Relaxed structures: Fm-3m HfC(100) on I4/mcm CoSn2(101)

8 cells of HfC(100) on 3 of CoSn2(101), with [01-1] along [010]; the film is strained by −4.0% and −5.0% in the plane and +1.4% along its normal. The learned potential PET-MAD placed the film on the substrate, for up to three pairs of terminations. DFT then relaxed up to 6 Å on each side of the interface, with the rest of the substrate held and the rest of the film rigid, and the same atoms of each slab alone.

The interface (40 C, 18 Co, 40 Hf and 36 Sn atoms), relaxed in r2SCAN+rVV10:
134
Lattice="-3.7989 5.013 0 -8.0234 -10.0261 0 0 0 35.84" pbc="T T F"
Sn -8.045 -4.442 6.649
Sn -6.637 0.571 6.649
Sn -1.43 0.571 6.649
Sn -5.728 -6.743 7.132
Sn -4.319 -1.73 7.132
Sn -2.911 3.283 7.132
Co -10.637 -4.189 7.206
Co -5.43 -4.189 7.206
Co -4.021 0.824 7.206
Sn -8.253 -7.481 8.63
Sn -6.845 -2.468 8.63
Sn -5.437 2.545 8.63
Co -6.92 -5.228 9.108
Co -5.512 -0.215 9.108
Co -0.305 -0.215 9.108
Sn -9.491 -4.584 9.411
Sn -4.284 -4.584 9.411
Sn -2.876 0.429 9.411
Sn -5.702 -6.958 10.706
Sn -4.293 -1.945 10.706
Sn -2.885 3.068 10.706
Co -8.312 -6.297 11.102
Co -6.904 -1.284 11.102
Co -1.697 -1.284 11.102
Sn -8.365 -8.96 11.404
Sn -6.956 -3.946 11.404
Sn -5.548 1.067 11.404
Sn -2.993 0.35 12.723
Sn -4.434 -4.702 12.758
Sn -9.627 -4.716 12.867
Co -3.092 -2.335 13.037
Co -9.672 -7.342 13.129
Co -8.334 -2.354 13.169
Sn -7.1 -6.745 13.498
Sn -5.714 -1.686 13.468
Sn -4.224 3.337 13.505
Sn -5.741 1.015 14.649
Sn -8.499 -9.059 14.835
Sn -7.051 -4.037 14.778
Co -4.469 -3.482 15.041
Co -3.007 1.552 15.054
Co -9.656 -3.545 15.248
Sn -3.324 -1.055 15.41
Sn -8.606 -1.088 15.611
Sn -9.781 -6.183 15.801
Co -4.887 1.064 16.91
Sn -7.313 -7.224 17.124
Sn -8.026 -3.627 17.506
Sn -4.527 3.54 17.514
Sn -3.631 -3.727 17.577
Sn -5.558 -1.256 17.551
Sn -2.51 1.02 17.593
Co -5.884 -5.197 17.905
Co -10.429 -4.648 17.856
C -5.94 -5.391 19.832
C -10.317 -4.757 19.799
Hf -5.068 1.197 19.786
Hf -6.236 -7.581 19.907
C -8.428 -7.253 19.934
Hf -8.132 -5.108 19.949
C -3.454 -3.498 19.902
Hf -5.663 -3.193 19.943
C -7.853 -2.876 19.878
Hf -3.165 -1.312 19.938
C -5.373 -1.013 19.887
Hf -7.563 -0.708 19.949
Hf -0.681 0.588 19.921
C -2.871 0.892 19.908
Hf -2.563 3.085 19.945
C -4.785 3.39 19.882
C -6.229 -7.585 22.21
Hf -8.414 -7.273 22.25
Hf -5.94 -5.389 22.238
C -8.131 -5.073 22.215
Hf -10.322 -4.758 22.24
Hf -3.45 -3.513 22.233
C -5.648 -3.198 22.208
Hf -7.845 -2.89 22.247
C -3.169 -1.314 22.181
Hf -5.357 -0.995 22.243
C -7.551 -0.69 22.199
C -0.685 0.562 22.213
Hf -2.881 0.879 22.243
C -5.064 1.188 22.202
C -2.59 3.075 22.201
Hf -4.771 3.38 22.228
Hf -6.23 -7.582 24.575
C -8.42 -7.269 24.575
C -5.939 -5.389 24.575
Hf -8.129 -5.076 24.575
C -10.319 -4.762 24.575
C -3.458 -3.509 24.575
Hf -5.649 -3.196 24.575
C -7.839 -2.883 24.575
Hf -3.168 -1.316 24.575
C -5.358 -1.003 24.575
Hf -7.548 -0.689 24.575
Hf -0.687 0.564 24.575
C -2.877 0.877 24.575
Hf -5.067 1.191 24.575
Hf -2.587 3.07 24.575
C -4.777 3.384 24.575
Hf -8.419 -7.269 26.883
Hf -5.939 -5.389 26.883
Hf -10.319 -4.763 26.883
Hf -3.458 -3.509 26.883
Hf -7.838 -2.883 26.883
Hf -5.357 -1.003 26.883
Hf -2.877 0.877 26.883
Hf -4.776 3.383 26.883
C -6.23 -7.584 26.953
C -8.13 -5.077 26.953
C -5.649 -3.197 26.953
C -3.168 -1.317 26.953
C -7.548 -0.691 26.953
C -0.688 0.563 26.953
C -5.068 1.189 26.953
C -2.587 3.069 26.953
Hf -6.23 -7.584 29.183
Hf -8.129 -5.077 29.183
Hf -5.648 -3.197 29.183
Hf -3.168 -1.317 29.183
Hf -7.548 -0.691 29.183
Hf -0.687 0.563 29.183
Hf -5.067 1.189 29.183
Hf -2.587 3.069 29.183
C -8.419 -7.271 29.288
C -5.939 -5.391 29.288
C -10.319 -4.764 29.288
C -3.458 -3.511 29.288
C -7.838 -2.884 29.288
C -5.357 -1.004 29.288
C -2.877 0.875 29.288
C -4.776 3.382 29.288

The strained slab of Fm-3m HfC(100) alone (40 C and 40 Hf atoms), relaxed in r2SCAN+rVV10:
80
Lattice="-3.7989 5.013 0 -8.0234 -10.0261 0 0 0 23.04" pbc="T T F"
C -8.395 -7.265 6.776
C -5.914 -5.385 6.776
C -10.294 -4.758 6.776
C -3.433 -3.505 6.776
C -7.814 -2.878 6.776
C -5.333 -0.998 6.776
C -2.852 0.882 6.776
C -4.752 3.388 6.776
Hf -6.205 -7.578 6.879
Hf -8.104 -5.071 6.879
Hf -5.624 -3.191 6.879
Hf -3.143 -1.311 6.879
Hf -7.523 -0.685 6.879
Hf -0.662 0.568 6.879
Hf -5.042 1.195 6.879
Hf -2.562 3.075 6.879
C -6.205 -7.578 9.144
C -8.104 -5.071 9.144
C -5.623 -3.191 9.144
C -3.143 -1.312 9.144
C -7.523 -0.685 9.144
C -0.662 0.568 9.144
C -5.042 1.195 9.144
C -2.562 3.075 9.144
Hf -8.395 -7.265 9.19
Hf -5.914 -5.385 9.19
Hf -10.294 -4.758 9.19
Hf -3.433 -3.505 9.19
Hf -7.814 -2.878 9.19
Hf -5.333 -0.998 9.19
Hf -2.852 0.882 9.19
Hf -4.752 3.388 9.19
Hf -6.205 -7.578 11.52
C -8.395 -7.265 11.52
C -5.914 -5.385 11.52
Hf -8.104 -5.071 11.52
C -10.294 -4.758 11.52
C -3.433 -3.505 11.52
Hf -5.623 -3.191 11.52
C -7.814 -2.878 11.52
Hf -3.143 -1.312 11.52
C -5.333 -0.998 11.52
Hf -7.523 -0.685 11.52
Hf -0.662 0.568 11.52
C -2.852 0.882 11.52
Hf -5.042 1.195 11.52
Hf -2.562 3.075 11.52
C -4.752 3.388 11.52
Hf -8.394 -7.265 13.827
Hf -5.914 -5.385 13.827
Hf -10.294 -4.758 13.827
Hf -3.433 -3.505 13.827
Hf -7.813 -2.878 13.827
Hf -5.332 -0.999 13.827
Hf -2.852 0.881 13.827
Hf -4.751 3.388 13.827
C -6.205 -7.579 13.897
C -8.104 -5.073 13.897
C -5.624 -3.193 13.897
C -3.143 -1.313 13.897
C -7.523 -0.686 13.897
C -0.662 0.567 13.897
C -5.043 1.194 13.897
C -2.562 3.074 13.897
Hf -6.205 -7.579 16.128
Hf -8.104 -5.073 16.128
Hf -5.623 -3.193 16.128
Hf -3.143 -1.313 16.128
Hf -7.523 -0.686 16.128
Hf -0.662 0.567 16.128
Hf -5.042 1.194 16.128
Hf -2.561 3.073 16.128
C -8.394 -7.266 16.233
C -5.913 -5.386 16.233
C -10.294 -4.76 16.233
C -3.433 -3.507 16.233
C -7.813 -2.88 16.233
C -5.332 -1 16.233
C -2.852 0.88 16.233
C -4.751 3.386 16.233
